Relaxed structures from a DFT study of an O vacancy near the interface of SiO2 on the polar faces of GaN

They can include metastable forms and reference structures, such as a clean host or a free molecule. Learned potentials proposed many of the starting structures, and made any amorphous part.

A periodic cell (Ga79H6N75O72Si33, charge +1, net moment 1 μB), relaxed in r2SCAN:
265
Lattice="11.4786 0 0 -0.4415 11.4701 0 0.483 -0.349 25.1699" pbc="T T T"
N 2.283 8.871 0.431
N 8.423 7.243 0.492
N 5.406 8.097 0.618
N 9.363 4.215 0.662
N 6.234 4.893 0.698
N 3.227 5.792 0.662
N 0.099 6.507 0.676
N 1.863 0.478 0.84
N 0.999 3.503 0.821
N 10.685 9.588 0.803
N 7.716 10.404 0.844
N 10.311 1.219 0.867
N 7.173 1.943 0.853
N 4.075 2.744 0.917
N 4.524 11.122 0.992
Ga 7.993 5.453 1.248
Ga 10.234 7.757 1.241
Ga 11.103 4.767 1.341
Ga 5.003 6.236 1.319
Ga 1.854 7.075 1.252
Ga 7.187 8.592 1.33
Ga 4.017 9.296 1.28
Ga 1.001 10.109 1.328
Ga 6.774 0.156 1.409
Ga 3.625 0.961 1.438
Ga 8.961 2.46 1.398
Ga 2.753 4.05 1.397
Ga 0.548 1.739 1.488
Ga 5.85 3.208 1.5
Ga 9.454 10.927 1.487
N 8.042 5.518 3.231
N 1.878 7.069 3.228
N 10.233 7.797 3.224
N 2.754 4.011 3.333
N 11.129 4.746 3.294
N 4.978 6.288 3.266
N 7.173 8.565 3.269
N 4.068 9.324 3.25
N 1.002 10.093 3.279
N 6.74 0.149 3.359
N 3.64 0.931 3.382
N 0.564 1.705 3.404
N 8.93 2.46 3.352
N 5.844 3.214 3.41
N 9.405 10.872 3.403
Ga 9.358 4.26 3.948
Ga 3.206 5.8 3.931
Ga 0.1 6.541 3.898
Ga 8.492 7.28 3.929
Ga 5.408 8.061 3.937
Ga 2.314 8.83 3.948
Ga 10.72 9.56 3.949
Ga 1.871 0.399 3.992
Ga 10.268 1.2 4.02
Ga 7.175 1.936 4.01
Ga 4.064 2.726 4.018
Ga 0.987 3.503 3.984
Ga 6.298 5.021 3.962
Ga 7.627 10.34 3.982
Ga 4.525 11.107 3.974
N 1.873 0.395 5.931
N 7.158 1.935 5.939
N 0.986 3.48 5.913
N 9.356 4.258 5.896
N 6.288 5.018 5.908
N 3.218 5.781 5.876
N 0.112 6.537 5.865
N 8.49 7.291 5.888
N 5.413 8.063 5.895
N 2.332 8.842 5.897
N 10.731 9.571 5.895
N 7.622 10.338 5.927
N 4.529 11.105 5.927
N 10.27 1.181 5.96
N 4.062 2.716 5.955
Ga 8.924 2.469 6.541
Ga 11.132 4.745 6.527
Ga 1.892 7.048 6.507
Ga 10.255 7.803 6.538
Ga 6.741 0.146 6.575
Ga 3.634 0.91 6.565
Ga 0.576 1.693 6.573
Ga 5.845 3.236 6.563
Ga 2.734 4.015 6.561
Ga 8.039 5.522 6.586
Ga 4.97 6.283 6.576
Ga 7.177 8.559 6.577
Ga 4.098 9.324 6.581
Ga 0.996 10.093 6.59
Ga 9.402 10.836 6.552
N 1.919 7.05 8.431
N 6.752 0.145 8.527
N 3.631 0.909 8.511
N 0.594 1.676 8.524
N 8.909 2.46 8.464
N 5.833 3.235 8.505
N 2.706 4.018 8.497
N 11.129 4.721 8.468
N 8.021 5.514 8.548
N 4.978 6.277 8.535
N 10.251 7.803 8.488
N 7.186 8.562 8.538
N 4.116 9.32 8.549
N 9.424 10.817 8.496
N 1.004 10.097 8.559
Ga 10.256 1.18 9.024
Ga 0.148 6.525 9.004
Ga 7.153 1.954 9.141
Ga 4.038 2.736 9.073
Ga 9.361 4.226 9.133
Ga 4.534 11.137 9.136
Ga 1.895 0.403 9.239
Ga 0.964 3.467 9.194
Ga 6.255 4.99 9.247
Ga 3.204 5.778 9.187
Ga 8.501 7.286 9.204
Ga 5.449 8.031 9.216
Ga 2.324 8.799 9.153
Ga 10.735 9.547 9.217
Ga 7.663 10.347 9.174
N 10.223 1.186 10.898
N 0.216 6.523 10.868
N 3.977 2.763 10.956
N 7.116 1.958 11.088
N 9.348 4.207 11.069
N 3.218 5.767 11.107
N 2.364 8.799 11.1
N 7.731 10.368 11.119
N 4.527 11.153 11.117
N 0.892 3.431 11.213
N 8.501 7.268 11.18
N 5.475 8.05 11.238
N 1.92 0.406 11.293
N 6.21 4.957 11.256
N 10.782 9.487 11.254
Ga 4.119 9.342 11.496
Ga 11.098 4.843 11.608
Ga 6.792 0.161 11.711
Ga 0.423 1.573 11.717
Ga 8.913 2.418 11.676
Ga 5.71 3.121 11.736
Ga 10.341 7.594 11.678
Ga 9.529 10.909 11.685
Ga 3.739 1.051 11.752
Ga 2.708 4.002 11.806
Ga 8.01 5.448 11.78
Ga 1.885 6.998 11.795
Ga 7.265 8.617 11.892
Ga 1.086 10.034 11.932
Ga 4.906 6.263 11.971
O 10.628 6.034 13.061
O 10.969 0.335 13.187
O 4.869 2.037 13.214
H 2.718 3.945 13.332
H 1.67 6.919 13.303
O 8.941 1.991 13.439
O 6.653 -0.164 13.453
O 8.183 5.291 13.568
O 7.413 8.933 13.685
O 1.46 9.747 13.678
O 4.803 6.322 13.8
Si 9.831 0.929 14.259
Si 9.607 5.564 14.251
Si 7.087 10.353 14.407
O 8.515 11.113 14.748
Si 4.955 2.411 14.821
O 6.063 3.616 14.88
O 3.187 8.053 14.889
Si 2.402 9.466 14.94
O 3.561 10.617 14.938
O 10.143 4.237 14.978
Si 3.947 6.647 15.134
O 9.633 6.812 15.285
O 3.511 2.9 15.358
O 2.831 5.471 15.385
O 10.59 1.671 15.478
O 5.429 1.18 15.746
O 0.985 3.499 15.724
O 6.122 10.232 15.72
Si 10.896 3.195 15.954
Si 2.5 4.002 15.98
O 7.387 5.812 16.048
Si 4.745 11.058 15.963
Si 6.783 4.288 16.171
O 1.581 9.518 16.322
O 4.81 6.781 16.546
Si 8.534 6.918 16.451
O 7.9 3.262 16.72
O 8.198 8.495 16.676
O 10.543 9.792 16.863
O 5.627 4.426 17.308
O 10.347 3.33 17.492
Si 0.537 9.534 17.523
Si 9.059 9.61 17.492
O 4.222 10.765 17.468
O 2.631 4.056 17.574
O 8.174 10.954 17.683
Si 5.286 5.922 17.858
O 9.135 6.446 17.881
Si 8.817 3.178 18.062
O 0.6 8.122 18.346
O 0.931 10.754 18.54
O 6.616 6.417 18.697
O 8.563 1.794 18.847
O 4.083 5.804 18.929
Si 4.889 -0.233 18.995
Si 8.03 0.28 18.982
Si 2.796 4.813 18.973
O 9.41 9.165 19.022
O 6.44 0.185 19.12
O 8.357 4.34 19.109
Si 8.146 5.949 19.07
O 4.023 1.104 19.291
O 1.503 5.741 19.295
Si 1.023 7.244 19.645
O 3.027 3.614 20.026
O 4.028 9.975 19.974
Si 1.205 -0.146 20.051
O 1.665 1.39 20.262
Si 3.171 2.036 20.319
O 8.149 11.037 20.345
O 2.272 7.993 20.363
Si 9.455 10.087 20.36
O 8.6 6.608 20.472
O 10.706 11.099 20.486
O 11.237 7.097 20.671
Si 2.868 9.372 20.942
O 1.692 10.465 21.064
Si 9.777 7.352 21.298
O 9.492 8.941 21.488
O 3.958 1.996 21.732
O 5.472 -0.123 22.126
O 3.319 9.043 22.511
Si 4.934 1.253 22.778
O 9.663 6.786 22.844
Ga 5.703 9.977 23.052
O 1.178 7.629 23.436
O 6.056 2.162 23.52
O 4.951 4.517 23.461
O 11.059 4.605 23.498
O 2.359 5.078 23.511
O 9.798 2.245 23.585
O 8.343 4.416 23.588
O 6.948 6.635 23.579
O 1.195 1.183 23.705
O 4.298 6.995 23.726
Si 2.289 8.709 23.783
O 8.223 8.666 23.808
O 9.76 10.759 23.752
O 7.044 10.983 23.815
O 3.856 0.702 23.94
Ga 6.595 3.942 23.911
Ga 0.774 5.897 23.886
Si 8.507 7.076 23.928
O 1.542 10.156 23.884
Si 9.784 3.789 24.006
Si 3.807 5.437 24.032
Si 5.746 7.685 24.005
Ga 10.903 0.928 24.068
Si 2.344 0.22 24.246
Si 8.361 10.199 24.254
H 7.578 1.553 24.999
H 1.49 3.092 24.968
H 11.141 9.354 24.956
H 4.638 2.366 25.071

A periodic cell (Ga79H6N75O72Si33, charge +2), relaxed in r2SCAN:
265
Lattice="11.4786 0 0 -0.4415 11.4701 0 0.483 -0.349 25.1699" pbc="T T T"
N 2.321 8.865 0.405
N 8.511 7.107 0.472
N 3.302 5.795 0.597
N 4.542 11.106 0.611
N 9.434 4.14 0.709
N 6.297 4.848 0.71
N 0.18 6.465 0.669
N 5.498 8.019 0.704
N 7.634 10.266 0.731
N 1.848 0.467 0.794
N 10.254 1.118 0.805
N 1.024 3.454 0.788
N 10.688 9.529 0.756
N 7.186 1.91 0.943
N 4.115 2.713 0.928
Ga 1.922 7.071 1.248
Ga 10.304 7.695 1.239
Ga 4.066 9.322 1.248
Ga 1.005 10.089 1.29
Ga 6.722 0.094 1.434
Ga 3.648 0.895 1.37
Ga 0.509 1.686 1.446
Ga 2.783 4.023 1.355
Ga 11.18 4.739 1.371
Ga 8.061 5.363 1.362
Ga 5.036 6.198 1.363
Ga 7.265 8.473 1.357
Ga 9.4 10.824 1.412
Ga 8.981 2.381 1.453
Ga 5.869 3.162 1.552
N 1.921 7.033 3.213
N 10.268 7.745 3.211
N 4.104 9.297 3.207
N 1.019 10.055 3.239
N 6.75 0.089 3.349
N 3.668 0.877 3.315
N 2.774 3.978 3.295
N 11.162 4.712 3.301
N 8.073 5.459 3.281
N 5.011 6.236 3.283
N 7.225 8.502 3.274
N 9.401 10.813 3.339
N 0.564 1.662 3.361
N 8.961 2.411 3.379
N 5.867 3.178 3.439
Ga 3.229 5.754 3.939
Ga 0.144 6.507 3.908
Ga 5.431 8.028 3.93
Ga 2.346 8.803 3.926
Ga 10.738 9.523 3.924
Ga 1.892 0.363 3.954
Ga 10.288 1.13 4.015
Ga 7.195 1.883 4.023
Ga 4.072 2.675 3.999
Ga 1.015 3.453 3.973
Ga 9.405 4.203 3.986
Ga 6.318 4.976 4.012
Ga 8.54 7.233 3.961
Ga 7.646 10.288 3.987
Ga 4.532 11.064 3.976
N 1.893 0.364 5.895
N 10.29 1.135 5.947
N 7.179 1.895 5.94
N 4.077 2.678 5.935
N 1.008 3.44 5.897
N 9.384 4.22 5.914
N 6.312 4.984 5.933
N 3.24 5.744 5.873
N 0.14 6.503 5.862
N 8.519 7.252 5.9
N 5.435 8.031 5.882
N 2.354 8.812 5.872
N 10.749 9.538 5.869
N 7.642 10.301 5.919
N 4.546 11.074 5.916
Ga 8.948 2.426 6.549
Ga 11.164 4.71 6.537
Ga 1.918 7.021 6.508
Ga 10.286 7.773 6.544
Ga 6.759 0.108 6.58
Ga 3.647 0.877 6.56
Ga 0.597 1.655 6.567
Ga 5.859 3.195 6.569
Ga 2.753 3.978 6.562
Ga 8.066 5.484 6.611
Ga 4.989 6.254 6.586
Ga 7.197 8.524 6.582
Ga 4.116 9.292 6.578
Ga 1.017 10.063 6.573
Ga 9.424 10.795 6.556
N 1.938 7.027 8.427
N 6.769 0.118 8.523
N 3.646 0.883 8.5
N 0.612 1.651 8.514
N 8.928 2.433 8.466
N 5.848 3.209 8.503
N 2.723 3.993 8.493
N 11.15 4.695 8.471
N 4.995 6.255 8.536
N 10.274 7.779 8.485
N 7.205 8.536 8.531
N 4.134 9.296 8.537
N 1.022 10.073 8.541
N 9.443 10.789 8.492
N 8.041 5.487 8.559
Ga 10.276 1.153 9.027
Ga 0.169 6.501 9.012
Ga 7.169 1.929 9.143
Ga 4.053 2.709 9.075
Ga 9.382 4.2 9.146
Ga 2.342 8.778 9.149
Ga 4.548 11.113 9.135
Ga 1.911 0.378 9.238
Ga 0.982 3.44 9.202
Ga 3.221 5.754 9.191
Ga 8.522 7.264 9.208
Ga 5.467 8.011 9.218
Ga 10.756 9.523 9.22
Ga 7.682 10.321 9.177
Ga 6.269 4.965 9.256
N 10.239 1.169 10.898
N 0.233 6.506 10.873
N 3.992 2.744 10.953
N 7.129 1.943 11.085
N 9.362 4.194 11.082
N 3.233 5.751 11.11
N 2.381 8.786 11.093
N 7.748 10.352 11.116
N 4.54 11.139 11.112
N 0.904 3.415 11.218
N 8.517 7.256 11.174
N 5.493 8.041 11.226
N 1.933 0.391 11.285
N 6.22 4.943 11.262
N 10.799 9.472 11.251
Ga 4.136 9.328 11.497
Ga 11.111 4.833 11.625
Ga 6.808 0.145 11.707
Ga 0.436 1.555 11.725
Ga 8.927 2.4 11.676
Ga 5.723 3.106 11.742
Ga 10.356 7.579 11.687
Ga 9.545 10.893 11.69
Ga 3.753 1.035 11.753
Ga 2.724 3.984 11.805
Ga 8.021 5.44 11.785
Ga 1.902 6.987 11.798
Ga 7.281 8.603 11.893
Ga 1.103 10.02 11.929
Ga 4.919 6.262 11.973
O 10.626 6.055 13.067
O 10.974 0.325 13.19
O 4.884 2.05 13.224
H 2.742 3.913 13.328
H 1.692 6.936 13.307
O 6.657 -0.181 13.445
O 8.939 1.974 13.436
O 8.171 5.345 13.579
O 7.438 8.927 13.682
O 1.475 9.76 13.674
O 4.81 6.439 13.791
Si 9.833 0.921 14.263
Si 9.601 5.589 14.26
Si 7.095 10.343 14.403
Si 4.963 2.43 14.831
O 8.516 11.109 14.757
O 6.053 3.653 14.896
O 10.13 4.234 14.939
O 3.564 10.647 14.948
O 3.14 8.085 14.982
Si 2.386 9.514 14.966
Si 3.941 6.688 15.133
O 2.84 5.485 15.283
O 9.644 6.809 15.327
O 3.519 2.911 15.381
O 10.588 1.676 15.476
O 0.984 3.508 15.647
O 5.455 1.198 15.746
O 6.122 10.225 15.708
Si 10.899 3.208 15.918
Si 2.488 4.042 15.916
Si 4.763 11.075 15.959
O 7.387 5.832 16.087
Si 6.776 4.309 16.194
O 1.531 9.659 16.325
Si 8.536 6.937 16.484
O 4.799 6.772 16.553
O 7.902 3.28 16.718
O 8.189 8.513 16.695
O 10.483 9.884 16.891
O 5.628 4.434 17.342
O 10.364 3.373 17.461
O 2.555 4.205 17.503
Si 0.486 9.629 17.525
Si 9.007 9.65 17.521
O 4.264 10.791 17.476
O 8.072 10.958 17.714
Si 5.273 5.932 17.88
O 9.123 6.495 17.933
Si 8.841 3.206 18.042
O 0.563 8.202 18.314
O 0.856 10.809 18.597
O 6.601 6.416 18.744
O 8.616 1.822 18.832
Si 2.714 4.919 18.919
O 4.051 5.841 18.936
Si 4.871 -0.144 18.985
Si 7.993 0.348 18.997
O 8.37 4.349 19.107
Si 8.137 5.953 19.101
O 9.372 9.215 19.059
O 6.398 0.358 19.165
O 3.913 1.154 19.211
O 1.446 5.859 19.292
Si 0.997 7.371 19.631
O 2.843 3.672 19.923
O 4.059 10.095 20.014
Si 1.163 -0.134 20.121
Si 3.06 2.113 20.206
O 1.58 1.424 20.299
O 2.266 8.108 20.325
Si 9.376 10.116 20.408
O 8.124 11.127 20.366
O 8.617 6.542 20.542
O 10.695 11.028 20.634
O 11.211 7.288 20.679
Si 2.91 9.446 20.959
O 1.736 10.546 21.109
Si 9.739 7.414 21.313
O 9.254 8.948 21.53
O 3.95 2.209 21.565
O 5.269 0.024 22.372
O 3.358 9.031 22.511
Si 4.725 1.502 22.741
O 9.768 6.893 22.9
O 5.095 4.733 23.334
O 2.515 5.324 23.387
O 5.93 2.285 23.535
O 1.147 7.707 23.463
O 9.732 2.253 23.581
O 11.185 4.586 23.557
O 7.18 6.7 23.568
O 0.948 1.087 23.668
O 8.55 4.638 23.714
O 4.57 7.172 23.733
O 6.641 9.184 23.697
O 9.543 10.51 23.673
Si 2.314 8.75 23.758
O 1.602 10.206 23.841
O 7.636 0.098 23.91
O 3.563 1.121 23.872
Ga 0.88 5.949 23.883
Si 8.701 6.322 23.939
Ga 5.492 10.871 23.89
Ga 10.678 0.747 24.005
Ga 6.545 3.962 24.01
Si 3.95 5.622 23.973
Si 9.958 3.734 24.098
Si 6.044 7.683 24.141
Si 2.218 0.29 24.206
Si 8.046 10.255 24.178
H 1.48 3.058 24.936
H 11.136 9.242 24.905
H 7.651 1.491 25.088
H 4.692 2.346 25.085

A periodic cell (Ga79H6N75O72Si33, charge +2), relaxed in r2SCAN:
265
Lattice="11.4786 0 0 -0.4415 11.4701 0 0.483 -0.349 25.1699" pbc="T T T"
N 8.466 7.157 0.556
N 2.246 8.847 0.572
N 4.382 11.044 0.564
N 1.736 0.449 0.746
N 9.327 4.151 0.675
N 3.19 5.799 0.697
N 0.104 6.477 0.659
N 5.391 7.932 0.675
N 10.13 1.099 0.759
N 7.06 1.873 0.808
N 0.919 3.442 0.769
N 6.218 4.865 0.777
N 10.603 9.548 0.792
N 7.443 10.29 0.776
N 4 2.692 0.923
Ga 3.532 0.871 1.339
Ga 11.066 4.734 1.337
Ga 7.995 5.401 1.315
Ga 10.232 7.709 1.295
Ga 4.011 9.269 1.316
Ga 0.916 10.091 1.325
Ga 6.565 0.091 1.382
Ga 0.395 1.664 1.394
Ga 8.859 2.39 1.384
Ga 2.668 3.993 1.381
Ga 4.961 6.168 1.438
Ga 1.802 7.065 1.354
Ga 7.144 8.458 1.39
Ga 9.26 10.823 1.411
Ga 5.777 3.154 1.502
N 6.644 0.098 3.309
N 3.578 0.865 3.294
N 0.473 1.652 3.322
N 8.863 2.405 3.324
N 2.69 3.965 3.31
N 11.081 4.708 3.283
N 8.001 5.466 3.268
N 4.926 6.226 3.34
N 1.834 7.021 3.286
N 10.202 7.745 3.25
N 7.128 8.493 3.301
N 4.04 9.279 3.256
N 0.938 10.056 3.27
N 9.305 10.806 3.333
N 5.789 3.163 3.402
Ga 0.056 6.488 3.941
Ga 10.655 9.528 3.939
Ga 1.806 0.368 3.953
Ga 10.196 1.131 3.984
Ga 7.11 1.877 3.999
Ga 4 2.66 3.985
Ga 0.923 3.439 3.959
Ga 9.319 4.198 3.955
Ga 6.259 4.956 4.003
Ga 3.15 5.733 3.974
Ga 8.46 7.225 3.967
Ga 5.355 8.012 3.983
Ga 2.267 8.804 3.956
Ga 7.544 10.294 3.974
Ga 4.447 11.066 3.98
N 1.831 0.363 5.894
N 10.223 1.131 5.922
N 7.116 1.886 5.922
N 4.019 2.667 5.926
N 0.945 3.429 5.888
N 9.322 4.208 5.893
N 6.255 4.968 5.931
N 3.179 5.729 5.9
N 0.075 6.492 5.886
N 8.456 7.247 5.907
N 5.372 8.019 5.921
N 2.293 8.808 5.896
N 10.683 9.536 5.879
N 7.57 10.299 5.912
N 4.481 11.069 5.92
Ga 8.885 2.419 6.533
Ga 11.1 4.694 6.533
Ga 1.861 7.011 6.518
Ga 9.355 10.795 6.547
Ga 6.696 0.106 6.579
Ga 3.587 0.873 6.563
Ga 0.529 1.648 6.557
Ga 5.801 3.183 6.566
Ga 2.693 3.959 6.564
Ga 8.009 5.473 6.602
Ga 4.935 6.235 6.601
Ga 10.222 7.769 6.551
Ga 7.141 8.52 6.59
Ga 4.057 9.289 6.594
Ga 0.953 10.062 6.577
N 1.905 7.018 8.433
N 6.726 0.113 8.525
N 3.606 0.876 8.507
N 0.565 1.641 8.503
N 8.885 2.425 8.452
N 5.807 3.197 8.504
N 2.684 3.978 8.499
N 11.11 4.683 8.465
N 10.232 7.774 8.492
N 7.166 8.53 8.539
N 0.978 10.066 8.543
N 9.398 10.784 8.485
N 8.002 5.479 8.553
N 4.958 6.242 8.552
N 4.094 9.293 8.553
Ga 10.231 1.146 9.02
Ga 0.132 6.492 8.996
Ga 7.133 1.923 9.146
Ga 4.017 2.701 9.087
Ga 9.342 4.191 9.134
Ga 4.511 11.107 9.145
Ga 1.867 0.371 9.23
Ga 0.942 3.426 9.195
Ga 3.182 5.741 9.2
Ga 8.482 7.254 9.211
Ga 5.43 8.003 9.223
Ga 2.3 8.77 9.152
Ga 10.716 9.519 9.219
Ga 7.641 10.316 9.175
Ga 6.239 4.952 9.258
N 10.213 1.159 10.89
N 0.221 6.5 10.852
N 3.977 2.735 10.972
N 7.116 1.938 11.089
N 9.343 4.186 11.066
N 3.215 5.737 11.124
N 2.354 8.777 11.09
N 7.726 10.346 11.111
N 4.523 11.128 11.135
N 0.888 3.402 11.209
N 8.497 7.245 11.18
N 5.474 8.037 11.235
N 1.91 0.384 11.268
N 6.213 4.931 11.262
N 10.781 9.467 11.264
Ga 4.106 9.314 11.504
Ga 11.098 4.82 11.592
Ga 6.793 0.142 11.713
Ga 3.722 1.02 11.736
Ga 0.415 1.548 11.722
Ga 8.914 2.398 11.676
Ga 10.342 7.568 11.672
Ga 9.526 10.888 11.682
Ga 5.713 3.1 11.762
Ga 2.7 3.971 11.822
Ga 8.012 5.427 11.794
Ga 1.879 6.979 11.797
Ga 7.269 8.6 11.896
Ga 1.093 10.02 11.934
Ga 4.916 6.247 11.962
O 10.652 6.04 13.028
O 11.026 0.354 13.169
O 4.922 2.097 13.257
H 2.696 3.89 13.348
H 1.679 6.957 13.31
O 9.009 2.023 13.447
O 6.734 -0.123 13.467
O 8.223 5.302 13.583
O 7.485 8.961 13.676
O 1.587 9.822 13.665
O 4.907 6.388 13.784
Si 9.657 5.585 14.24
Si 9.908 0.963 14.257
Si 7.175 10.382 14.403
O 8.606 11.137 14.746
Si 5.053 2.472 14.859
O 6.174 3.665 14.912
O 3.295 8.125 14.891
Si 2.51 9.539 14.941
O 10.235 4.27 14.954
O 3.667 10.688 14.961
Si 4.059 6.715 15.12
O 9.725 6.856 15.245
O 2.927 5.551 15.325
O 10.694 1.714 15.457
O 3.639 2.989 15.451
O 1.101 3.55 15.693
O 6.227 10.265 15.727
O 5.538 1.234 15.776
Si 11.014 3.241 15.922
Si 2.593 4.109 15.972
Si 4.864 11.109 15.972
O 7.516 5.859 16.076
Si 6.91 4.331 16.192
O 1.689 9.617 16.326
Si 8.665 6.977 16.443
O 4.939 6.828 16.526
O 8.031 3.303 16.733
O 8.332 8.555 16.669
O 10.669 9.867 16.919
O 5.771 4.49 17.346
O 10.498 3.405 17.466
Si 9.168 9.672 17.507
O 4.384 10.801 17.499
O 2.655 4.305 17.563
Si 0.679 9.655 17.552
O 8.265 11.008 17.689
Si 5.462 6.007 17.849
O 9.308 6.518 17.861
Si 8.981 3.247 18.053
O 0.838 8.294 18.441
O 1.06 10.88 18.568
O 6.798 6.501 18.693
O 8.79 1.863 18.852
O 4.269 5.932 18.938
Si 5.028 -0.012 18.951
Si 8.164 0.387 18.973
Si 2.937 5.009 18.965
O 9.498 9.214 19.041
O 6.563 0.452 19.095
O 4.067 1.292 19.081
O 8.519 4.409 19.098
Si 8.331 6.019 19.056
O 1.738 5.981 19.439
Si 1.266 7.481 19.768
O 3.113 3.763 19.972
Si 1.285 -0.021 20.067
Si 3.204 2.174 20.134
O 4.229 10.339 20.123
O 1.698 1.542 20.162
O 8.245 11.114 20.332
Si 9.527 10.137 20.373
O 8.835 6.64 20.463
O 2.5 8.267 20.535
O 10.814 11.116 20.531
O 11.459 7.324 20.754
Si 3.073 9.688 21.041
O 1.844 10.72 21.14
Si 9.958 7.428 21.314
O 4.021 2.03 21.518
O 9.547 8.993 21.515
O 5.836 0.415 22.744
O 3.638 9.45 22.664
Si 4.757 1.613 22.842
O 9.936 6.748 22.833
O 1.488 7.532 23.382
O 9.68 2.325 23.504
O 2.55 5.076 23.451
O 7.289 6.946 23.48
O 8.942 -0.268 23.569
O 0.777 0.776 23.578
O 5.488 2.868 23.573
O 11.177 4.524 23.582
O 8.411 4.593 23.639
O 5.384 5.605 23.708
O 6.374 9.221 23.745
O 3.523 0.891 23.751
Ga 4.947 10.51 23.765
Ga 0.872 5.867 23.866
O 4.116 7.44 23.853
Si 2.548 8.608 23.893
O 1.647 9.998 23.89
Ga 10.451 0.782 23.967
Si 9.806 3.817 24.028
Ga 6.652 4.234 24.017
Si 8.831 7.099 23.967
O 9.041 8.708 23.998
Si 2.118 0.124 24.145
Si 3.801 5.731 24.139
Si 5.867 7.44 24.092
Si 7.963 9.856 24.195
H 1.389 3.085 24.915
H 11.08 9.219 24.94
H 7.545 1.525 24.954
H 4.598 2.429 25.083
